Relaxed structures: P63/mmc AuSn(0001) on Cmcm HfSi2(010)

5 cells of AuSn(0001) on 6 of HfSi2(010), with [1-100] along [001]; the film is strained by +1.0% and −3.1% in the plane and +1.4% along its normal. The learned potential PET-MAD placed the film on the substrate, for up to three pairs of terminations. DFT then relaxed up to 6 Å on each side of the interface, with the rest of the substrate held and the rest of the film rigid, and the same atoms of each slab alone.

The interface (25 Au, 24 Hf, 48 Si and 25 Sn atoms), relaxed in r2SCAN+rVV10:
122
Lattice="-7.2765 0 0 -3.6382 -10.9485 0 0 0 40.32" pbc="T T F"
Si -8.186 -10.945 6.8
Si -4.547 -10.945 6.8
Si -10.009 -9.126 6.792
Si -6.37 -9.126 6.792
Si -8.186 -7.296 6.8
Si -4.547 -7.296 6.8
Si -6.37 -5.476 6.792
Si -2.732 -5.476 6.792
Si -8.186 -3.646 6.8
Si -4.547 -3.646 6.8
Si -6.37 -1.827 6.792
Si -2.732 -1.827 6.792
Hf -8.187 -9.126 8.946
Hf -4.549 -9.126 8.946
Hf -8.187 -5.476 8.946
Hf -4.549 -5.476 8.946
Hf -4.549 -1.827 8.946
Hf -0.911 -1.827 8.946
Si -6.367 -7.301 9.606
Si -2.729 -7.301 9.606
Si -6.367 -3.651 9.606
Si -2.729 -3.651 9.606
Si -6.367 -0.002 9.606
Si -2.729 -0.002 9.606
Si -8.186 -7.299 11.184
Si -4.548 -7.299 11.184
Si -8.186 -3.65 11.184
Si -4.548 -3.65 11.184
Si -4.548 0 11.184
Si -0.91 0 11.184
Hf -10.005 -9.124 11.942
Hf -6.367 -9.124 11.942
Hf -6.367 -5.474 11.942
Hf -2.729 -5.474 11.942
Hf -6.367 -1.825 11.942
Hf -2.729 -1.825 11.942
Si -8.186 -9.124 14.044
Si -4.548 -9.124 14.044
Si -6.367 -7.299 14.042
Si -2.729 -7.299 14.042
Si -8.186 -5.474 14.044
Si -4.548 -5.474 14.044
Si -6.367 -3.65 14.042
Si -2.729 -3.65 14.042
Si -4.548 -1.825 14.044
Si -0.91 -1.825 14.044
Si -6.367 0 14.042
Si -2.729 0 14.042
Hf -8.19 -7.3 16.125
Hf -4.55 -0.013 16.129
Hf -4.55 -7.292 16.175
Hf -8.189 -3.672 16.158
Hf -4.546 -3.623 16.15
Hf -0.912 -0.01 16.179
Si -10.03 -9.13 16.899
Si -6.351 -9.126 16.898
Si -6.351 -5.48 16.937
Si -2.744 -5.476 16.941
Si -6.41 -1.832 16.983
Si -2.691 -1.824 16.985
Si -8.202 -9.129 18.339
Si -8.186 -5.487 18.444
Si -4.552 -1.803 18.423
Si -4.537 -9.126 18.602
Si -4.545 -5.489 18.559
Si -0.908 -1.807 18.748
Hf -9.95 -10.932 19.138
Hf -6.425 -10.901 19.124
Hf -6.416 -7.338 19.1
Hf -2.678 -7.318 19.116
Hf -6.355 -3.668 19.142
Hf -2.749 -3.649 19.154
Au -8.219 -9.043 20.812
Au -8.238 -4.96 20.892
Au -4.566 -2.2 20.862
Au -4.581 -6.451 20.98
Au -0.981 -0.459 21.104
Sn -5.755 -8.967 22.114
Sn -9.432 -6.992 22.348
Sn -5.861 -4.416 22.312
Sn -2.204 -2.645 22.313
Sn -5.738 -0.158 22.338
Au -4.648 -6.812 23.723
Au -8.143 -9.034 23.763
Au -8.281 -4.735 23.761
Au -4.633 -2.388 23.764
Au -0.957 -0.262 23.786
Sn -3.474 -4.633 25.141
Sn -3.42 -0.264 25.137
Sn -3.436 -9 25.154
Sn -7.059 -6.844 25.167
Sn -7.1 -2.481 25.18
Au -8.275 -9.016 26.588
Au -4.637 -6.827 26.588
Au -8.275 -4.637 26.588
Au -4.637 -2.447 26.588
Au -0.998 -0.258 26.588
Sn -5.802 -9.016 28.004
Sn -9.441 -6.827 28.004
Sn -5.802 -4.637 28.004
Sn -2.164 -2.447 28.004
Sn -5.802 -0.257 28.004
Au -8.276 -9.015 29.423
Au -4.638 -6.825 29.423
Au -8.276 -4.635 29.423
Au -4.638 -2.446 29.423
Au -1 -0.256 29.423
Sn -3.464 -9.012 30.866
Sn -7.102 -6.822 30.866
Sn -3.464 -4.632 30.866
Sn -7.102 -2.443 30.866
Sn -3.464 -0.253 30.866
Au -8.254 -9.009 32.329
Au -4.615 -6.819 32.329
Au -8.254 -4.629 32.329
Au -4.615 -2.439 32.329
Au -0.977 -0.25 32.329
Sn -5.782 -9.009 33.579
Sn -9.42 -6.819 33.579
Sn -5.782 -4.629 33.579
Sn -2.144 -2.439 33.579
Sn -5.782 -0.25 33.579

The strained slab of P63/mmc AuSn(0001) alone (25 Au and 25 Sn atoms), relaxed in r2SCAN+rVV10:
50
Lattice="-7.2765 0 0 -3.6382 -10.9485 0 0 0 25.92" pbc="T T F"
Au -8.35 -9.03 6.707
Au -4.699 -6.844 6.702
Au -8.34 -4.648 6.704
Au -4.71 -2.469 6.706
Au -1.062 -0.271 6.707
Sn -5.82 -9.049 7.837
Sn -9.454 -6.855 7.843
Sn -5.817 -4.678 7.844
Sn -2.181 -2.478 7.838
Sn -5.814 -0.294 7.843
Au -8.187 -9.111 9.497
Au -4.553 -6.922 9.496
Au -8.191 -4.729 9.496
Au -4.55 -2.541 9.497
Au -0.912 -0.351 9.497
Sn -3.429 -9.078 10.838
Sn -7.069 -6.888 10.839
Sn -3.43 -4.7 10.839
Sn -7.067 -2.51 10.839
Sn -3.429 -0.32 10.839
Au -8.266 -9.039 12.306
Au -4.628 -6.849 12.306
Au -8.266 -4.66 12.306
Au -4.628 -2.47 12.306
Au -0.99 -0.28 12.306
Sn -5.794 -9.039 13.722
Sn -9.432 -6.849 13.722
Sn -5.794 -4.66 13.722
Sn -2.156 -2.47 13.722
Sn -5.794 -0.28 13.722
Au -8.268 -9.037 15.14
Au -4.63 -6.848 15.14
Au -8.268 -4.658 15.14
Au -4.63 -2.468 15.14
Au -0.992 -0.279 15.14
Sn -3.455 -9.034 16.584
Sn -7.094 -6.845 16.584
Sn -3.455 -4.655 16.584
Sn -7.094 -2.465 16.584
Sn -3.455 -0.276 16.584
Au -8.245 -9.031 18.047
Au -4.607 -6.842 18.047
Au -8.245 -4.652 18.047
Au -4.607 -2.462 18.047
Au -0.969 -0.273 18.047
Sn -5.774 -9.031 19.297
Sn -9.412 -6.842 19.297
Sn -5.774 -4.652 19.297
Sn -2.135 -2.462 19.297
Sn -5.774 -0.273 19.297

The interface (25 Au, 24 Hf, 48 Si and 25 Sn atoms), relaxed in r2SCAN+rVV10:
122
Lattice="-7.2765 0 0 -3.6382 -10.9485 0 0 0 40.32" pbc="T T F"
Si -8.187 -9.124 6.583
Si -4.549 -9.124 6.583
Si -8.187 -5.474 6.583
Si -4.549 -5.474 6.583
Si -4.549 -1.825 6.583
Si -0.911 -1.825 6.583
Hf -6.369 -7.299 7.286
Hf -2.731 -7.299 7.286
Hf -6.369 -3.65 7.286
Hf -2.731 -3.65 7.286
Hf -6.369 0 7.286
Hf -2.731 0 7.286
Si -8.19 -10.946 9.359
Si -4.551 -10.946 9.359
Si -10.006 -9.121 9.354
Si -6.368 -9.121 9.354
Si -8.19 -7.296 9.359
Si -4.551 -7.296 9.359
Si -6.368 -5.472 9.354
Si -2.73 -5.472 9.354
Si -8.19 -3.647 9.359
Si -4.551 -3.647 9.359
Si -6.368 -1.822 9.354
Si -2.73 -1.822 9.354
Hf -8.186 -9.124 11.47
Hf -4.548 -9.124 11.47
Hf -8.186 -5.474 11.47
Hf -4.548 -5.474 11.47
Hf -4.548 -1.825 11.47
Hf -0.91 -1.825 11.47
Si -6.367 -7.299 12.228
Si -2.729 -7.299 12.228
Si -6.367 -3.65 12.228
Si -2.729 -3.65 12.228
Si -6.367 0 12.228
Si -2.729 0 12.228
Si -8.186 -7.299 13.78
Si -4.548 -7.299 13.78
Si -8.186 -3.65 13.78
Si -4.548 -3.65 13.78
Si -4.548 0 13.78
Si -0.91 0 13.78
Hf -10.005 -9.124 14.538
Hf -6.367 -9.124 14.538
Hf -6.367 -5.474 14.538
Hf -2.729 -5.474 14.538
Hf -6.367 -1.825 14.538
Hf -2.729 -1.825 14.538
Si -6.363 -10.934 16.649
Si -2.732 -7.314 16.647
Si -10.008 -10.943 16.678
Si -8.184 -9.124 16.656
Si -4.547 -9.125 16.654
Si -6.373 -7.301 16.674
Si -8.19 -5.479 16.687
Si -4.549 -5.476 16.672
Si -6.379 -3.647 16.7
Si -2.724 -3.647 16.65
Si -4.545 -1.818 16.673
Si -0.911 -1.821 16.684
Hf -4.557 -7.355 18.747
Hf -8.185 -10.884 18.758
Hf -4.547 -10.931 18.76
Hf -8.186 -7.33 18.761
Hf -8.182 -3.638 18.808
Hf -4.546 -3.646 18.776
Si -2.786 -5.494 19.326
Si -2.795 -1.804 19.361
Si -6.352 -9.202 19.646
Si -10.009 -9.05 19.617
Si -6.336 -5.537 19.663
Si -6.328 -1.755 19.718
Au -8.494 -5.647 21.212
Au -1.217 -1.655 21.233
Au -9.725 -10.821 21.311
Au -6.084 -7.392 21.303
Au -6.206 -3.668 21.305
Sn -3.193 -3.659 21.675
Sn -6.996 -10.362 22.203
Sn -3.39 -7.921 22.205
Sn -6.81 -5.663 23.377
Sn -6.779 -1.653 23.359
Au -2.414 -5.76 23.76
Au -2.376 -1.595 23.786
Au -9.439 -9.925 23.894
Au -5.816 -8.349 23.874
Au -4.869 -3.656 23.858
Sn -4.576 -10.252 25.375
Sn -8.215 -7.961 25.353
Sn -8.186 -3.651 25.433
Sn -4.519 -5.877 25.532
Sn -4.517 -1.408 25.52
Au -9.335 -10.202 26.773
Au -5.697 -8.012 26.773
Au -2.059 -5.823 26.773
Au -5.697 -3.633 26.773
Au -2.059 -1.443 26.773
Sn -6.863 -10.202 28.188
Sn -3.225 -8.012 28.188
Sn -6.863 -5.823 28.188
Sn -3.225 -3.633 28.188
Sn -6.863 -1.443 28.188
Au -9.337 -10.201 29.607
Au -5.699 -8.011 29.607
Au -2.061 -5.821 29.607
Au -5.699 -3.631 29.607
Au -2.061 -1.442 29.607
Sn -4.524 -10.198 31.05
Sn -8.163 -8.008 31.05
Sn -4.524 -5.818 31.05
Sn -8.163 -3.629 31.05
Sn -4.524 -1.439 31.05
Au -9.314 -10.194 32.514
Au -5.676 -8.005 32.514
Au -2.038 -5.815 32.514
Au -5.676 -3.625 32.514
Au -2.038 -1.436 32.514
Sn -6.843 -10.195 33.764
Sn -3.204 -8.005 33.764
Sn -6.843 -5.815 33.764
Sn -3.204 -3.626 33.764
Sn -6.843 -1.436 33.764

The interface (25 Au, 24 Hf, 48 Si and 25 Sn atoms), relaxed in r2SCAN+rVV10:
122
Lattice="-7.2765 0 0 -3.6382 -10.9485 0 0 0 40.32" pbc="T T F"
Hf -8.189 -7.301 6.881
Hf -4.551 -7.301 6.881
Hf -8.189 -3.652 6.881
Hf -4.551 -3.652 6.881
Hf -4.551 -0.002 6.881
Hf -0.913 -0.002 6.881
Si -10.008 -9.126 7.087
Si -6.37 -9.126 7.087
Si -6.37 -5.476 7.087
Si -2.732 -5.476 7.087
Si -6.37 -1.827 7.087
Si -2.732 -1.827 7.087
Si -8.187 -9.127 8.874
Si -4.549 -9.127 8.874
Si -8.187 -5.478 8.874
Si -4.549 -5.478 8.874
Si -4.549 -1.828 8.874
Si -0.91 -1.828 8.874
Hf -6.367 -7.302 9.717
Hf -2.729 -7.302 9.717
Hf -6.367 -3.652 9.717
Hf -2.729 -3.652 9.717
Hf -6.367 -0.003 9.717
Hf -2.729 -0.003 9.717
Si -10.005 -9.124 11.789
Si -6.367 -9.124 11.789
Si -8.186 -7.299 11.791
Si -4.548 -7.299 11.791
Si -6.367 -5.474 11.789
Si -2.729 -5.474 11.789
Si -8.186 -3.65 11.791
Si -4.548 -3.65 11.791
Si -6.367 -1.825 11.789
Si -2.729 -1.825 11.789
Si -4.548 0 11.791
Si -0.91 0 11.791
Hf -8.186 -9.124 13.891
Hf -4.548 -9.124 13.891
Hf -8.186 -5.474 13.891
Hf -4.548 -5.474 13.891
Hf -4.548 -1.825 13.891
Hf -0.91 -1.825 13.891
Si -10.003 -10.947 14.616
Si -6.367 -7.301 14.611
Si -2.728 -7.298 14.617
Si -6.37 -3.65 14.617
Si -2.724 -3.648 14.617
Si -2.731 0 14.614
Si -8.184 -10.945 16.191
Si -8.186 -7.289 16.186
Si -4.545 -7.3 16.186
Si -8.189 -3.65 16.196
Si -4.548 -3.649 16.187
Si -0.908 -0.002 16.182
Hf -9.999 -9.113 16.991
Hf -6.361 -9.129 16.977
Hf -6.351 -5.481 16.955
Hf -2.749 -5.468 16.979
Hf -6.352 -1.816 16.957
Hf -2.745 -1.827 16.974
Si -4.536 -9.219 19.017
Si -8.171 -9.035 19.03
Si -6.294 -7.306 19.026
Si -8.213 -5.323 19.041
Si -6.51 -3.65 19.016
Si -0.932 -1.972 19.045
Si -6.308 -0.003 19.023
Si -2.713 -0.035 19.041
Si -2.739 -7.263 19.078
Si -4.552 -5.478 19.053
Si -4.547 -1.84 19.056
Si -2.7 -3.647 19.234
Au -8.111 -10.709 20.833
Au -8.053 -7.023 20.761
Au -4.92 -3.673 20.845
Au -0.782 -0.274 20.78
Au -4.511 -7.668 20.887
Sn -2.21 -3.645 22.139
Sn -6.072 -5.725 22.378
Sn -6.056 -1.573 22.373
Sn -6.073 -10.09 22.655
Sn -9.671 -8.099 22.662
Au -8.511 -5.774 23.605
Au -1.245 -1.471 23.561
Au -8.607 -10.389 23.712
Au -4.93 -7.84 23.728
Au -4.598 -3.639 23.675
Sn -7.249 -3.611 25.115
Sn -3.581 -1.445 25.145
Sn -3.683 -10.201 25.196
Sn -7.317 -7.984 25.208
Sn -3.586 -5.797 25.156
Au -8.433 -10.163 26.546
Au -4.795 -7.973 26.546
Au -8.433 -5.783 26.546
Au -4.795 -3.594 26.546
Au -1.157 -1.404 26.546
Sn -5.961 -10.163 27.962
Sn -9.599 -7.973 27.962
Sn -5.961 -5.783 27.962
Sn -2.323 -3.594 27.962
Sn -5.961 -1.404 27.962
Au -8.435 -10.161 29.381
Au -4.797 -7.971 29.381
Au -8.435 -5.782 29.381
Au -4.797 -3.592 29.381
Au -1.158 -1.402 29.381
Sn -3.622 -10.158 30.824
Sn -7.261 -7.968 30.824
Sn -3.622 -5.779 30.824
Sn -7.261 -3.589 30.824
Sn -3.622 -1.399 30.824
Au -8.412 -10.155 32.287
Au -4.774 -7.965 32.287
Au -8.412 -5.776 32.287
Au -4.774 -3.586 32.287
Au -1.135 -1.396 32.287
Sn -5.94 -10.155 33.537
Sn -9.579 -7.965 33.537
Sn -5.941 -5.776 33.537
Sn -2.302 -3.586 33.537
Sn -5.94 -1.396 33.537
